Relaxed structures: Fm-3m SrTe(100) on F-43m AlAs(110)

6 cells of SrTe(100) on 6 of AlAs(110), with [011] along [1-1-1]; the film is strained by +3.9% and −2.0% in the plane and −0.1% along its normal. The learned potential PET-MAD placed the film on the substrate, for up to three pairs of terminations. DFT then relaxed up to 6 Å on each side of the interface, with the rest of the substrate held and the rest of the film rigid, and the same atoms of each slab alone.

The strained slab of Fm-3m SrTe(100) alone (36 Sr and 36 Te atoms), relaxed in r2SCAN+rVV10:
72
Lattice="8.0146 5.6672 0 -8.0146 11.3344 0 0 0 30.24" pbc="T T F"
Te 0.442 3.785 6.781
Te 4.448 6.617 6.779
Te -2.231 7.563 6.781
Te 1.777 10.396 6.78
Te -4.9 11.34 6.78
Te -0.895 14.175 6.78
Sr -0.225 0.478 6.906
Sr 3.782 3.31 6.906
Sr -2.897 4.254 6.907
Sr 1.109 7.088 6.907
Sr -5.569 8.033 6.907
Sr -1.561 10.867 6.908
Sr 0.44 3.781 10.111
Sr 4.447 6.616 10.111
Sr -2.232 7.559 10.111
Sr 1.775 10.394 10.11
Sr -4.904 11.338 10.11
Sr -0.895 14.171 10.111
Te -0.229 0.477 10.151
Te 3.779 3.311 10.153
Te -2.9 4.255 10.152
Te 1.107 7.088 10.152
Te -5.572 8.033 10.152
Te -1.564 10.868 10.153
Sr -0.232 0.476 13.452
Sr 3.775 3.31 13.452
Te 0.436 3.782 13.452
Sr -2.904 4.254 13.452
Te 4.443 6.615 13.452
Sr 1.104 7.088 13.452
Te -2.236 7.56 13.452
Sr -5.575 8.032 13.452
Te 1.771 10.394 13.452
Sr -1.568 10.866 13.452
Te -4.907 11.338 13.452
Te -0.9 14.172 13.452
Te -0.232 0.476 16.79
Te 3.775 3.31 16.79
Sr 0.436 3.782 16.79
Te -2.904 4.254 16.79
Sr 4.443 6.615 16.79
Te 1.104 7.088 16.79
Sr -2.236 7.56 16.79
Te -5.575 8.032 16.79
Sr 1.771 10.394 16.79
Te -1.568 10.866 16.79
Sr -4.907 11.338 16.79
Sr -0.9 14.172 16.79
Sr -0.223 0.48 20.131
Sr 3.784 3.313 20.131
Te 0.441 3.784 20.088
Sr -2.895 4.258 20.131
Te 4.448 6.618 20.088
Sr 1.112 7.091 20.131
Te -2.231 7.562 20.088
Sr -5.566 8.036 20.131
Te 1.776 10.396 20.088
Sr -1.559 10.869 20.131
Te -4.902 11.341 20.088
Te -0.895 14.174 20.088
Sr 0.442 3.784 23.335
Sr 4.449 6.617 23.335
Sr -2.229 7.562 23.335
Sr 1.778 10.396 23.335
Sr -4.901 11.34 23.335
Sr -0.894 14.174 23.335
Te -0.227 0.48 23.461
Te 3.781 3.313 23.461
Te -2.898 4.258 23.461
Te 1.109 7.091 23.461
Te -5.57 8.036 23.461
Te -1.562 10.869 23.461
